Relaxed structures: ZnTe/MgS on CdS0.965Se0.035(110)

Each layer is strained to the substrate's lattice, and an alloy is one quasirandom cell.

Bulk ZnTe, strained in its (110) plane (ZnTe), relaxed in r2SCAN+rVV10:
{"group": "Imm2", "cell": {"a": 4.152, "b": 4.431, "c": 5.872}, "sites": [["Te", "2a", 0, 0, 0.2438], ["Zn", "2b", 0, 0.5, 0.0062]]}

A superlattice of the two layers (8 Mg, 8 S, 8 Te and 8 Zn atoms), relaxed in r2SCAN:
32
Lattice="4.1521 0 0 0 5.872 0 0 0 33.2006" pbc="T T T"
Zn 4.15 0.183 1.033
Te 2.074 4.486 1.118
Te 4.15 1.57 3.28
Zn 2.074 3.123 3.345
Zn 4.15 0.184 5.506
Te 2.074 4.514 5.551
Te 4.151 1.576 7.732
Zn 2.075 3.118 7.764
Zn 0 0.183 9.947
Te 2.076 4.512 9.981
Te 0 1.578 12.166
Zn 2.077 3.122 12.208
Zn 0.001 0.189 14.374
Te 2.077 4.506 14.438
Te 0.002 1.551 16.604
Zn 2.078 3.122 16.69
S 2.077 4.335 18.708
Mg 0.001 5.677 18.764
Mg 2.077 2.748 20.607
S 0.001 1.364 20.662
S 2.077 4.288 22.548
Mg 0.001 5.692 22.585
S 0.001 1.356 24.512
Mg 2.077 2.759 24.486
S 2.077 4.292 26.419
Mg 0.001 5.695 26.445
Mg 2.076 2.756 28.346
S 0 1.352 28.383
S 2.076 4.3 30.267
Mg 0 5.683 30.322
S 4.151 1.399 32.219
Mg 2.075 2.739 32.162
